Relaxed crystal structures

K2CdTe2 (Immm), relaxed in r2SCAN+rVV10:
{"group": "Immm", "cell": {"a": 4.308, "b": 8.399, "c": 9.871}, "sites": [["K", "4i", 0, 0, 0.3108], ["Cd", "2b", 0, 0.5, 0.5], ["Te", "4g", 0, 0.2373, 0]]}

K2CaAs2 (Immm), relaxed in r2SCAN+rVV10:
{"group": "Immm", "cell": {"a": 4.65, "b": 6.294, "c": 10.348}, "sites": [["K", "4i", 0, 0, 0.3014], ["Ca", "2b", 0, 0.5, 0.5], ["As", "4g", 0, 0.2958, 0]]}

K2PdO2 (Immm), relaxed in r2SCAN+rVV10:
{"group": "Immm", "cell": {"a": 3.124, "b": 6.004, "c": 8.41}, "sites": [["K", "4i", 0, 0, 0.3237], ["Pd", "2b", 0, 0.5, 0.5], ["O", "4g", 0, 0.222, 0]]}

K2SnTe2 (Immm), relaxed in r2SCAN+rVV10:
{"group": "Immm", "cell": {"a": 4.358, "b": 8.438, "c": 9.988}, "sites": [["K", "4i", 0, 0, 0.3027], ["Sn", "2b", 0, 0.5, 0.5], ["Te", "4g", 0, 0.2571, 0]]}

K2Te3 (Immm), relaxed in r2SCAN+rVV10:
{"group": "Immm", "cell": {"a": 4.314, "b": 8.354, "c": 9.998}, "sites": [["K", "4i", 0, 0, 0.2883], ["Te", "2b", 0, 0.5, 0.5], ["Te", "4g", 0, 0.2598, 0]]}

K2Te2Se (Immm), relaxed in r2SCAN+rVV10:
{"group": "Immm", "cell": {"a": 4.085, "b": 8.231, "c": 9.962}, "sites": [["K", "4i", 0, 0, 0.2823], ["Se", "2b", 0, 0.5, 0.5], ["Te", "4g", 0, 0.2509, 0]]}
